Relaxed surfaces of Cu6ZnFe2Sn3S12 (I-4)

Miller indices refer to the conventional cell with roughly a = 5.4 Å, c = 32.7 Å. A slab's termination, or an adsorbate's site, needn't be the most stable one. Unless it was free, the lattice is the bulk crystal's, which may come from another functional.

A (112) slab (18 Cu, 6 Fe, 36 S, 9 Sn and 3 Zn atoms, net moment 1.1 μB), relaxed in r2SCAN with the first 29 atoms held:
72
Lattice="7.6184 0 0 0 16.7911 0 0 0 27.0341" pbc="T T F"
S 1.931 0.396 11.237
Cu 0 4.441 12.086
Fe 3.809 4.442 12.086
Sn 1.905 12.843 12.087
Cu 5.714 12.841 12.087
S 1.899 5.739 12.292
S 3.901 14.22 12.381
S 7.527 14.208 12.432
S 5.719 5.696 12.474
Cu 1.905 1.357 13.323
Sn 5.714 1.356 13.323
Fe 0 9.757 13.324
Cu 3.809 9.758 13.324
S 5.709 11.052 13.534
S 0.09 2.736 13.639
S 3.72 2.734 13.649
S 1.91 11.011 13.708
Sn 1.905 6.667 14.56
Cu 5.714 6.667 14.56
Cu 0 15.063 14.56
Zn 3.809 15.063 14.56
S 1.878 16.365 14.769
S 7.525 8.048 14.887
S 3.903 8.05 14.877
S 5.74 16.323 14.947
Fe 0 3.578 15.796
Cu 3.809 3.577 15.796
Cu 1.905 11.977 15.797
Sn 5.714 11.978 15.797
S 1.984 1.413 7.445
S 5.808 1.392 7.403
Cu 0.059 0.33 7.743
Zn 3.944 0.299 7.787
Sn 5.757 13.563 7.798
S 3.856 15.019 8.703
S 0.025 15.086 8.664
Cu 1.923 13.993 8.91
Cu 5.759 2.25 9.478
Sn 1.837 2.327 9.686
S 1.872 11.912 9.762
S 7.52 3.688 9.948
S 5.748 12.016 9.897
S 3.917 3.59 9.997
Cu 7.567 10.824 10.245
Fe 3.858 10.895 10.314
Sn 5.785 7.209 10.376
Cu 3.83 15.911 10.825
Zn 7.603 15.931 10.835
S 5.679 0.472 11.064
S 0.039 8.845 11.217
S 3.898 8.827 11.18
Cu 1.975 7.804 11.437
S 5.722 4.886 15.994
S 0.065 13.326 16.09
S 3.737 13.333 16.124
S 1.902 4.825 16.164
Cu 5.65 1.014 16.616
Cu 0.073 8.93 17.071
Fe 3.745 8.977 17.056
S 1.935 10.174 17.159
S 3.719 1.808 17.288
S 7.575 1.86 17.281
S 5.719 10.096 17.331
Sn 1.83 16.777 17.292
Sn 5.776 5.984 18.253
Cu 1.884 5.74 18.385
S 3.683 7.202 18.496
S 0.147 7.236 18.58
Fe 3.697 3.418 18.859
Cu 0.022 3.289 18.987
S 5.679 4.071 19.76
S 1.874 4.031 19.856

A (100) slab (24 Cu, 8 Fe, 48 S, 12 Sn and 4 Zn atoms, net moment 2 μB), relaxed in r2SCAN with the first 36 atoms held:
96
Lattice="5.387 0 0 0 32.7067 0 0 0 25.1463" pbc="T T F"
Zn 2.694 0 11.226
Cu 0 2.725 11.226
Cu 2.694 5.447 11.226
Sn 0 8.177 11.226
Fe 2.694 10.905 11.226
Cu 0 13.629 11.226
Cu 2.694 16.353 11.226
Sn 0 19.077 11.226
Fe 2.694 21.802 11.226
Cu 0 24.53 11.226
Cu 2.694 27.259 11.226
Sn 0 29.983 11.226
S 1.263 1.315 12.527
S 4.1 4.139 12.506
S 1.28 12.214 12.513
S 4.086 15.038 12.49
S 1.277 23.111 12.511
S 4.103 25.949 12.503
S 1.417 6.758 12.636
S 3.978 9.596 12.643
S 1.43 17.669 12.619
S 3.98 20.492 12.64
S 1.414 28.568 12.633
S 3.994 31.391 12.656
Cu 0 0 13.92
Sn 2.694 2.723 13.92
Fe 0 5.448 13.92
Cu 2.694 8.177 13.92
Cu 0 10.906 13.92
Sn 2.694 13.63 13.92
Zn 0 16.353 13.92
Cu 2.694 19.078 13.92
Cu 0 21.801 13.92
Sn 2.694 24.53 13.92
Fe 0 27.258 13.92
Cu 2.694 29.982 13.92
S 3.949 21.12 7.077
S 1.581 6.492 7.207
S 1.845 0.591 7.299
S 3.936 9.73 7.254
S 3.409 31.906 7.346
S 1.67 28.315 7.361
Sn 2.425 11.572 7.919
Sn 2.388 22.853 8.044
Sn 3.085 2.824 8.215
Cu 2.903 7.912 8.174
Cu 2.563 30.056 8.372
Cu 5.293 32.679 8.483
Cu 3.377 19.653 8.599
Cu 5.287 10.56 8.837
Cu 5.355 21.599 8.766
Fe 0.571 5.813 8.942
Fe 0.561 27.543 8.986
Zn 5.341 16.131 9.599
S 3.866 17.749 9.736
S 4.025 6.717 9.809
S 1.563 9.465 9.835
S 1.52 20.399 9.808
S 4.001 28.609 9.8
S 1.331 31.383 9.832
S 1.415 3.985 9.92
S 1.542 14.78 9.861
S 4.147 1.321 9.975
S 4.063 12.165 9.952
S 4.074 23.119 9.992
S 1.419 25.799 9.963
S 4.006 6.765 15.154
S 1.275 9.446 15.183
S 3.933 17.674 15.172
S 1.279 20.338 15.226
S 4.018 28.518 15.195
S 1.173 4.045 15.339
S 4.08 12.256 15.346
S 1.363 15.029 15.315
S 4.056 23.071 15.337
S 1.131 25.819 15.312
S 1.152 31.133 15.286
S 4.214 1.395 15.411
Zn 2.74 32.484 15.547
Fe 2.132 11.19 16.16
Fe 2.122 22.166 16.204
Cu 2.794 26.913 16.309
Cu 2.725 5.246 16.38
Cu 4.704 3.3 16.548
Cu 2.787 16.326 16.663
Cu 0.131 13.703 16.775
Sn 4.995 19.177 16.932
Cu 5.178 24.266 16.973
Sn 0.306 6.499 17.103
Sn 0.269 27.925 17.227
S 1.024 11.962 17.785
S 4.672 15.553 17.8
S 0.848 16.944 17.847
S 1.113 22.845 17.94
S 4.145 26.083 17.892
S 4.132 4.766 18.069

A (100) slab (24 Cu, 8 Fe, 48 S, 12 Sn and 4 Zn atoms, net moment 1.7 μB), relaxed in r2SCAN with the first 36 atoms held:
96
Lattice="5.387 0 0 0 32.7067 0 0 0 25.1463" pbc="T T F"
Zn 2.694 0 11.226
Cu 0 2.725 11.226
Cu 2.694 5.447 11.226
Sn 0 8.177 11.226
Fe 2.694 10.905 11.226
Cu 0 13.629 11.226
Cu 2.694 16.353 11.226
Sn 0 19.077 11.226
Fe 2.694 21.802 11.226
Cu 0 24.53 11.226
Cu 2.694 27.259 11.226
Sn 0 29.983 11.226
S 1.263 1.315 12.527
S 4.1 4.139 12.506
S 1.28 12.214 12.513
S 4.086 15.038 12.49
S 1.277 23.111 12.511
S 4.103 25.949 12.503
S 1.417 6.758 12.636
S 3.978 9.596 12.643
S 1.43 17.669 12.619
S 3.98 20.492 12.64
S 1.414 28.568 12.633
S 3.994 31.391 12.656
Cu 0 0 13.92
Sn 2.694 2.723 13.92
Fe 0 5.448 13.92
Cu 2.694 8.177 13.92
Cu 0 10.906 13.92
Sn 2.694 13.63 13.92
Zn 0 16.353 13.92
Cu 2.694 19.078 13.92
Cu 0 21.801 13.92
Sn 2.694 24.53 13.92
Fe 0 27.258 13.92
Cu 2.694 29.982 13.92
S 3.944 21.123 7.077
S 1.581 6.504 7.206
S 1.864 0.616 7.301
S 3.933 9.74 7.261
S 1.596 28.413 7.37
S 3.439 31.941 7.351
Sn 2.427 11.586 7.923
Sn 2.383 22.855 8.046
Sn 3.097 2.841 8.219
Cu 2.882 7.936 8.194
Cu 2.623 30.093 8.375
Cu 5.319 -0.001 8.499
Cu 3.375 19.654 8.597
Cu 5.293 10.565 8.84
Cu 5.351 21.601 8.766
Fe 0.579 5.816 8.942
Fe 0.504 27.513 8.941
Zn 5.336 16.13 9.6
S 3.864 17.751 9.735
S 4.027 6.719 9.808
S 1.564 9.463 9.833
S 1.518 20.402 9.805
S 3.983 28.621 9.799
S 1.335 31.386 9.835
S 1.417 3.981 9.921
S 1.54 14.783 9.861
S 4.147 1.326 9.981
S 4.064 12.168 9.952
S 4.071 23.121 9.994
S 1.405 25.811 9.964
S 4.01 6.767 15.153
S 1.289 9.458 15.182
S 3.934 17.679 15.165
S 1.276 20.334 15.225
S 4.016 28.521 15.194
S 1.175 4.048 15.341
S 4.098 12.267 15.347
S 1.359 15.032 15.312
S 4.054 23.072 15.339
S 1.129 25.816 15.313
S 1.153 31.136 15.285
S 4.216 1.397 15.411
Zn 2.745 32.483 15.546
Fe 2.189 11.16 16.206
Fe 2.114 22.169 16.204
Cu 2.788 26.918 16.307
Cu 2.729 5.248 16.381
Cu 4.705 3.301 16.549
Cu 2.762 16.352 16.648
Cu 0.071 13.739 16.772
Sn 4.983 19.194 16.927
Cu 5.198 24.289 16.952
Sn 0.31 6.502 17.101
Sn 0.267 27.939 17.224
S 1.098 12.059 17.776
S 4.641 15.587 17.795
S 0.83 16.969 17.846
S 1.112 22.858 17.94
S 4.148 26.093 17.885
S 4.137 4.77 18.069

A (112) slab (18 Cu, 6 Fe, 36 S, 9 Sn and 3 Zn atoms, net moment 1.3 μB), relaxed in r2SCAN with the first 24 atoms held:
72
Lattice="7.6184 0 0 0 16.7911 0 0 0 24.558" pbc="T T F"
Cu 1.905 7.531 10.85
Sn 5.714 7.531 10.85
Zn 0 15.927 10.85
Cu 3.809 15.927 10.85
S 5.688 0.438 11.059
S 1.931 0.396 11.237
S 0.094 8.914 11.167
S 3.715 8.912 11.177
Cu 0 4.441 12.086
Fe 3.809 4.442 12.086
Sn 1.905 12.843 12.087
Cu 5.714 12.841 12.087
S 1.899 5.739 12.292
S 3.901 14.22 12.381
S 7.527 14.208 12.432
S 5.719 5.696 12.474
Cu 1.905 1.357 13.323
Sn 5.714 1.356 13.323
Fe 0 9.757 13.324
Cu 3.809 9.758 13.324
S 5.709 11.052 13.534
S 0.09 2.736 13.639
S 3.72 2.734 13.649
S 1.91 11.011 13.708
Sn 1.903 8.445 6.693
S 5.836 1.309 7.304
S 1.994 1.287 7.358
S 0.045 9.933 7.387
S 3.89 9.871 7.545
Cu 0.063 0.198 7.723
Zn 3.998 0.175 7.729
Cu 5.826 8.794 7.757
Sn 5.772 13.401 7.86
S 5.669 6.65 8.522
S 1.922 6.701 8.695
S 0.032 14.993 8.712
S 3.876 14.953 8.735
Cu 1.948 13.913 8.932
Cu 3.763 5.524 9.008
Fe 0.022 5.61 9.083
Cu 5.697 2.08 9.394
Cu 7.55 10.575 9.544
Sn 1.895 2.2 9.576
Fe 3.853 10.654 9.608
S 1.867 11.857 9.824
S 3.935 3.53 9.951
S 7.484 3.523 9.965
S 5.71 11.901 9.992
Cu 5.704 6.524 14.639
Sn 1.856 6.575 14.609
Cu 0.088 15.021 14.613
Zn 3.763 15.044 14.599
S 3.879 7.962 14.812
S 7.474 7.986 14.805
S 1.902 16.408 14.777
S 5.773 16.284 14.915
Fe 7.557 3.63 15.84
Sn 5.833 12.145 15.793
Cu 3.862 3.544 15.853
Cu 1.986 11.863 15.945
S 5.724 4.806 16.044
S 1.92 4.766 16.184
S 3.771 13.347 16.162
S 0.22 13.366 16.157
Fe 3.605 9.711 16.281
Cu 7.586 9.402 16.515
Cu 5.624 1.011 16.577
Sn 1.916 0.427 17.174
S 7.52 1.935 17.294
S 5.617 10.207 17.26
S 3.832 1.936 17.432
S 1.816 10.153 17.421

A (116) slab (24 Cu, 8 Fe, 48 S, 12 Sn and 4 Zn atoms, net moment 1.2 μB), relaxed in r2SCAN with the first 48 atoms held:
96
Lattice="7.6184 0 0 0 19.9505 0 0 0 24.4787" pbc="T T F"
Fe 0 0.102 10.263
Cu 3.809 0.101 10.262
Sn 1.905 3.43 10.265
Cu 5.714 3.43 10.265
Fe 0 6.757 10.266
Cu 3.809 6.758 10.267
Sn 1.905 10.081 10.266
Cu 5.714 10.08 10.265
Zn 0 13.405 10.265
Cu 3.809 13.405 10.265
Sn 1.905 16.728 10.263
Cu 5.714 16.729 10.264
S 5.709 1.229 10.936
S 5.709 7.882 10.943
S 5.688 14.535 10.943
S 1.91 1.122 11.09
S 3.903 4.596 11.073
S 7.525 4.59 11.082
S 1.91 7.779 11.09
S 7.527 11.22 11.094
S 3.901 11.251 11.051
S 1.931 14.431 11.093
S 3.899 17.891 11.07
S 7.529 17.885 11.078
Cu 1.905 1.248 13.387
Sn 5.714 1.248 13.387
Cu 0 4.576 13.389
Fe 3.809 4.575 13.389
Cu 1.905 7.898 13.388
Sn 5.714 7.9 13.388
Cu 0 11.223 13.387
Zn 3.809 11.223 13.387
Cu 1.905 14.547 13.387
Sn 5.714 14.546 13.386
Cu 0 17.87 13.385
Fe 3.809 17.871 13.385
S 1.9 5.7 14.065
S 1.878 12.354 14.066
S 1.899 18.998 14.059
S 0.094 2.414 14.195
S 3.715 2.408 14.204
S 5.719 5.597 14.212
S 3.718 9.039 14.216
S 0.091 9.069 14.173
S 5.74 12.249 14.216
S 0.09 15.709 14.192
S 3.72 15.704 14.201
S 5.719 18.89 14.212
Sn 5.781 5.663 6.559
Sn 5.828 12.302 6.553
Sn 5.779 18.96 6.555
S 1.889 3.399 7.749
Cu 1.99 12.3 7.748
Cu 0.02 15.579 7.738
Zn 3.951 15.552 7.727
Cu 7.575 2.241 7.81
Cu 1.966 5.628 7.777
Cu 7.6 8.906 7.807
S 1.907 10.069 7.76
S 1.959 16.698 7.766
Cu 1.982 18.929 7.779
S 0.059 0.049 7.949
S 3.889 0.057 7.946
Fe 3.874 2.292 7.918
S 5.765 3.48 7.936
S 3.879 6.696 7.943
Fe 3.882 8.936 7.917
S 5.776 10.121 7.931
S 3.917 13.339 7.931
S 0.077 13.386 7.929
S 5.803 16.777 7.929
S 0.053 6.712 7.954
Sn 1.931 12.377 16.55
Cu 3.841 2.364 16.575
Fe 7.568 2.433 16.574
Cu 5.689 5.66 16.592
Sn 1.902 5.776 16.57
Cu 3.841 9.041 16.571
Zn 7.571 9.081 16.593
Cu 5.641 12.307 16.563
Cu 3.86 15.682 16.566
Fe 7.573 15.718 16.57
Cu 5.664 18.955 16.576
Sn 1.924 19.067 16.554
S 5.725 3.475 17.097
S 5.647 10.181 17.138
S 5.744 16.778 17.108
S 1.902 3.421 17.234
S 7.503 13.536 17.24
S 1.903 16.72 17.233
S 3.894 0.215 17.335
S 7.5 0.243 17.256
S 3.897 6.865 17.313
S 7.512 6.853 17.328
S 1.917 10.094 17.325
S 3.875 13.544 17.324

A (110) slab (18 Cu, 6 Fe, 36 S, 9 Sn and 3 Zn atoms, net moment 1.2 μB), relaxed in r2SCAN with the first 36 atoms held:
72
Lattice="7.6184 0 0 -3.8092 16.3533 0 0 0 25.891" pbc="T T F"
S 1.878 1.315 10.947
S 5.709 6.758 10.945
S 1.9 12.214 10.949
Cu 0 0 11.039
Zn 3.809 0 11.039
Fe 0 5.448 11.039
Cu 3.809 5.447 11.039
Cu 0 10.906 11.039
Fe 3.809 10.905 11.039
S 5.74 1.315 11.13
S 1.91 6.758 11.133
S -1.9 12.214 11.128
Sn 1.905 2.723 12.943
Cu 5.714 2.725 12.943
S -0.09 4.139 12.948
S 3.899 4.139 12.938
Sn -1.905 8.177 12.943
Cu 1.905 8.177 12.943
S 0.094 9.596 12.938
S 3.715 9.596 12.949
Cu -1.905 13.629 12.943
Sn 1.905 13.63 12.943
S 3.901 15.038 12.917
S -0.091 15.038 12.97
Zn 0 0 14.848
Cu 3.809 0 14.848
S 5.688 1.315 14.757
Cu 0 5.447 14.848
Fe 3.809 5.448 14.848
S 1.899 6.758 14.754
Fe 0 10.905 14.848
Cu 3.809 10.906 14.848
S -1.91 12.214 14.758
S 1.931 1.315 14.94
S 5.719 6.758 14.942
S 1.91 12.214 14.938
S 2.027 12.263 7.154
S -1.784 12.213 7.327
Cu 3.845 11.279 7.883
Fe 0.245 11.533 8.166
Sn 2.029 7.736 8.739
Sn 5.694 2.621 8.93
Cu 1.849 13.587 8.98
S 3.84 4.267 9.101
S 0.043 15.05 9.12
S 3.62 15.087 9.135
S 0.088 4.205 9.217
S 0.154 9.509 9.178
S 3.892 9.507 9.23
Sn -2.013 13.788 9.17
Cu 2.021 3.197 9.689
Cu -1.773 8.584 9.659
Cu 1.847 14.014 16.286
S 0.105 4.066 16.694
S 3.67 4.067 16.701
Sn 1.98 8.298 16.72
S -0.093 9.598 16.69
S 3.939 9.645 16.742
S -0.091 14.945 16.699
S 3.782 14.968 16.722
Sn 5.706 2.696 16.785
Cu 1.905 2.559 16.929
Cu 5.703 8.151 16.885
Sn -1.967 13.218 17.165
Fe -0.118 5.977 17.942
Cu 3.853 5.853 18.023
Zn 3.597 0.323 18.145
Cu 7.531 0.328 18.142
S 1.895 6.815 18.64
S 5.607 1.309 18.743
S 5.674 6.851 18.726
S 1.754 1.331 18.787

A (114) slab (18 Cu, 6 Fe, 36 S, 9 Sn and 3 Zn atoms), relaxed in r2SCAN with the first 28 atoms held:
72
Lattice="7.6184 0 0 3.8092 18.0408 0 0 0 24.7013" pbc="T T F"
S 5.688 16.055 10.49
Cu 5.714 11.55 10.593
Sn 9.523 11.551 10.593
S 9.549 15.977 10.655
Cu 3.809 8.277 11.17
Fe 7.618 8.277 11.169
S 3.901 12.838 11.164
S 7.527 12.816 11.212
S 5.709 9.501 11.641
Sn 1.905 4.999 11.744
Cu 5.714 4.999 11.744
S 9.528 9.425 11.803
Cu 3.809 1.721 12.317
Fe 7.618 1.721 12.318
S 3.903 6.287 12.338
S 7.525 6.283 12.347
S 5.709 2.948 12.786
Sn 5.714 16.488 12.894
Cu 9.523 16.489 12.894
S 1.91 2.869 12.956
Zn 3.809 13.215 13.47
Cu 7.618 13.215 13.47
S 7.708 17.773 13.487
S 11.338 17.769 13.496
S 9.497 14.446 13.943
Sn 5.714 9.942 14.046
Cu 9.523 9.941 14.046
S 5.74 14.369 14.108
Sn 5.704 13.339 6.671
Sn 5.761 6.612 7.715
Cu 9.579 13.482 7.735
S 3.832 14.626 7.711
S 7.67 14.607 7.665
S 9.51 11.233 8.119
S 5.74 11.244 8.297
Cu 7.595 10.061 8.366
Fe 3.845 10.095 8.486
Cu 1.943 6.762 8.925
S 3.846 7.878 8.882
S 7.668 7.909 8.893
Sn 9.583 17.834 8.914
S 1.888 4.554 9.279
S 5.741 4.67 9.429
Cu 7.558 3.428 9.537
Fe 3.872 3.445 9.627
Cu 3.789 14.824 9.939
Zn 7.655 14.815 9.929
S 3.884 1.249 10.034
Cu 1.948 0.203 10.089
S 7.641 1.295 10.082
S 7.716 11.214 14.601
Fe 3.758 6.736 14.676
Cu 7.684 6.67 14.67
S 3.707 11.204 14.662
S 1.937 7.884 15.027
Sn 5.748 3.476 15.243
S 5.737 7.81 15.191
Cu 1.863 3.381 15.26
S 3.698 4.696 15.721
Cu 0.052 0.169 15.805
Fe 3.757 0.198 15.805
S 7.711 4.697 15.809
S 1.937 1.336 16.162
S 5.714 1.286 16.3
Sn 9.57 15.046 16.357
Cu 5.664 14.846 16.472
Cu 3.794 12.242 16.631
Zn 7.487 12.259 16.652
S 7.491 16.219 16.858
S 3.916 16.255 16.932
S 9.486 12.919 17.526
S 5.629 12.909 17.602

A (105) slab (18 Cu, 6 Fe, 36 S, 9 Sn and 3 Zn atoms, net moment 1.6 μB), relaxed in r2SCAN with the first 26 atoms held:
72
Lattice="5.387 0 0 -2.6935 21.1851 0 0 0 26.5011" pbc="T T F"
S 1.28 6.898 11.044
Cu 0 4.994 11.298
S 1.409 3.171 11.451
Sn 0 1.175 11.642
S -1.277 20.369 11.828
Fe 2.694 18.541 11.987
S -1.407 16.632 12.246
Cu 2.694 14.727 12.335
S -1.43 12.812 12.443
Cu 2.694 10.911 12.682
S 4.086 9.093 12.821
Sn 2.694 7.097 13.03
S 4.107 5.11 13.216
Fe 2.694 3.281 13.377
S 3.978 1.369 13.638
Cu 0 20.648 13.722
S 1.277 18.736 13.811
Cu 0 16.828 14.066
S 1.407 15.005 14.222
Sn 0 13.014 14.413
S 1.43 11.041 14.594
Zn 0 9.199 14.761
S 1.301 7.274 15.029
Cu 0 5.383 15.108
S 1.28 3.474 15.203
Cu 0 1.57 15.457
Sn -0.205 4.467 7.116
S 1.554 6.418 7.3
S 1.444 2.595 7.644
S -1.261 20.031 7.817
Cu 0.161 7.727 8.244
S -1.414 16.337 8.234
Sn 2.332 10.667 8.439
Fe 0.531 0.736 8.463
S -1.308 12.51 8.596
Cu -2.332 18.346 8.713
Cu 3.065 14.441 9.013
Fe 2.735 6.64 9.212
S 3.884 8.632 9.221
Cu 2.678 2.941 9.509
S 4.036 4.775 9.475
S 3.952 0.962 9.671
Cu -0.138 20.278 9.739
S 1.337 18.484 10.127
Sn -0.044 16.423 10.184
Zn -0.075 12.512 10.513
S 1.37 14.46 10.47
S 1.354 10.732 10.831
Cu 0.021 8.889 10.908
S -1.291 20.913 15.583
S -1.356 16.93 15.931
Sn 2.636 18.969 15.857
Fe 2.654 15.08 16.213
S -1.412 13.177 16.436
S 3.99 9.395 16.599
Cu 2.642 11.245 16.55
S 4.002 5.675 16.936
Cu 2.657 7.58 16.893
Sn 2.694 3.616 17.219
S 4.094 1.626 17.344
Cu 0.371 17.079 17.315
Fe -0.051 20.974 17.611
Cu 0.478 13.232 17.711
S 1.245 19.069 17.822
S 1.36 15.24 17.968
Zn 0.343 5.793 18.421
S 1.497 11.465 18.486
Cu 0.487 1.814 18.712
S 1.455 7.675 18.818
Sn -0.129 9.631 18.793
S 1.3 3.854 19.175
S -1.365 21.092 19.283

A (105) slab (18 Cu, 6 Fe, 36 S, 9 Sn and 3 Zn atoms, net moment 1.1 μB), relaxed in r2SCAN with the first 26 atoms held:
72
Lattice="5.387 0 0 -2.6935 21.1851 0 0 0 26.5011" pbc="T T F"
S 1.28 6.898 11.044
Cu 0 4.994 11.298
S 1.409 3.171 11.451
Sn 0 1.175 11.642
S -1.277 20.369 11.828
Fe 2.694 18.541 11.987
S -1.407 16.632 12.246
Cu 2.694 14.727 12.335
S -1.43 12.812 12.443
Cu 2.694 10.911 12.682
S 4.086 9.093 12.821
Sn 2.694 7.097 13.03
S 4.107 5.11 13.216
Fe 2.694 3.281 13.377
S 3.978 1.369 13.638
Cu 0 20.648 13.722
S 1.277 18.736 13.811
Cu 0 16.828 14.066
S 1.407 15.005 14.222
Sn 0 13.014 14.413
S 1.43 11.041 14.594
Zn 0 9.199 14.761
S 1.301 7.274 15.029
Cu 0 5.383 15.108
S 1.28 3.474 15.203
Cu 0 1.57 15.457
Sn -0.211 4.488 7.107
S 1.559 6.431 7.294
S 1.443 2.623 7.633
S -1.286 20.052 7.837
Cu 0.16 7.735 8.236
S -1.422 16.316 8.247
Fe 0.503 0.769 8.433
Sn 2.327 10.647 8.445
S -1.311 12.484 8.599
Cu -2.319 18.327 8.703
Cu 3.067 14.412 9.015
Fe 2.734 6.638 9.212
S 3.887 8.628 9.228
Cu 2.673 2.944 9.502
S 4.036 4.778 9.475
S 3.942 0.967 9.678
Cu -0.136 20.273 9.747
S 1.344 18.481 10.115
Sn -0.039 16.426 10.187
Zn -0.075 12.509 10.516
S 1.37 14.455 10.47
S 1.353 10.728 10.837
Cu 0.023 8.886 10.915
S -1.29 20.912 15.586
S -1.355 16.928 15.934
Sn 2.633 18.967 15.856
Fe 2.653 15.078 16.213
S -1.418 13.171 16.431
Cu 2.652 11.208 16.541
S 4.003 9.388 16.605
S 4.004 5.681 16.933
Cu 2.655 7.596 16.893
Sn 2.697 3.627 17.218
S 4.09 1.629 17.341
Cu 0.37 17.092 17.321
Fe -0.052 20.976 17.612
Cu 0.464 13.244 17.713
S 1.251 19.077 17.83
S 1.351 15.246 17.963
Zn 0.347 5.809 18.425
S 1.469 11.451 18.439
Cu 0.481 1.813 18.709
S 1.45 7.688 18.809
Sn -0.186 9.637 18.873
S 1.294 3.855 19.166
S -1.361 21.102 19.289

A (118) slab (24 Cu, 8 Fe, 48 S, 12 Sn and 4 Zn atoms, net moment 1.6 μB), relaxed in r2SCAN with the first 40 atoms held:
96
Lattice="7.6184 0 0 3.8092 22.3516 0 0 0 25.9228" pbc="T T F"
S 3.715 5.719 10.898
S 7.712 5.726 10.89
Sn 5.714 11.271 10.857
Cu 9.523 11.27 10.857
S 1.9 8.998 11.22
Zn 3.809 14.561 11.32
Cu 7.618 14.561 11.32
S 5.719 8.875 11.352
S 3.718 12.283 11.836
S 7.71 12.319 11.798
Sn 5.714 17.852 11.783
Cu 9.523 17.853 11.784
S 9.497 15.586 12.15
Fe 3.809 21.144 12.247
Cu 7.618 21.144 12.247
S 5.74 15.462 12.284
Sn 1.905 2.087 12.714
Cu 5.714 2.087 12.714
S 7.708 18.891 12.745
S 3.72 18.885 12.752
S 9.518 22.166 13.072
Cu 3.809 5.383 13.181
Fe 7.618 5.382 13.18
S 5.719 22.039 13.209
Sn 1.905 8.674 13.644
Cu 5.714 8.673 13.644
S 3.903 3.129 13.677
S 7.525 3.122 13.685
S 5.709 6.401 14.007
S 1.91 6.279 14.139
Cu 3.809 11.965 14.107
Zn 7.618 11.965 14.107
S 3.901 9.722 14.585
S 7.527 9.686 14.623
Cu 5.714 15.257 14.571
Sn 9.523 15.256 14.57
S 5.688 12.99 14.937
Cu 3.809 18.547 15.034
Fe 7.618 18.548 15.034
S 9.549 12.865 15.071
Sn 9.637 13.85 7.506
S 7.816 8.119 7.96
S 3.583 8.095 8.131
Cu 5.707 8.229 8.274
Cu 3.889 10.269 8.286
Fe 7.686 10.288 8.328
S 5.74 11.571 8.387
Sn 9.579 20.562 8.419
S 1.994 11.484 8.546
Cu 5.786 13.789 8.678
S 3.872 14.835 9.002
S 7.725 14.774 8.993
Cu 3.829 17.036 9.126
Zn 7.767 16.995 9.107
S 5.772 18.149 9.318
Sn 5.72 4.962 9.398
S 9.607 18.201 9.479
Cu 5.782 20.369 9.631
S 3.857 21.41 9.946
S 7.692 21.419 9.938
Cu 7.503 1.249 10.128
Fe 3.889 1.29 10.236
S 1.862 2.362 10.226
Cu 7.622 8.001 10.234
Fe 3.784 7.945 10.348
S 5.737 2.524 10.421
Cu 1.905 4.552 10.497
S 3.906 16.266 15.484
S 7.526 16.305 15.495
Cu 5.668 21.75 15.55
Sn 9.541 21.935 15.541
S 5.74 19.49 15.861
S 9.512 19.498 15.893
Cu 7.66 2.716 16.032
Fe 3.756 2.806 16.039
S 3.678 0.538 16.413
S 0.091 0.484 16.507
Cu 1.914 5.984 16.506
Sn 5.751 6.103 16.513
S 1.919 3.752 16.718
S 5.726 3.679 16.813
Cu 7.697 9.316 16.959
Zn 3.804 9.377 16.991
S 3.735 7.064 17.382
S 7.746 7.072 17.395
Cu 9.465 12.523 17.406
Sn 5.824 12.614 17.393
S 1.883 10.347 17.715
S 5.792 10.249 17.842
Fe 3.85 15.703 17.837
Cu 7.761 15.953 17.822
Sn 4.187 18.733 18.136
S 3.738 13.505 18.293
S 7.754 13.72 18.309
S 5.702 16.728 18.527
S 9.748 16.877 18.499
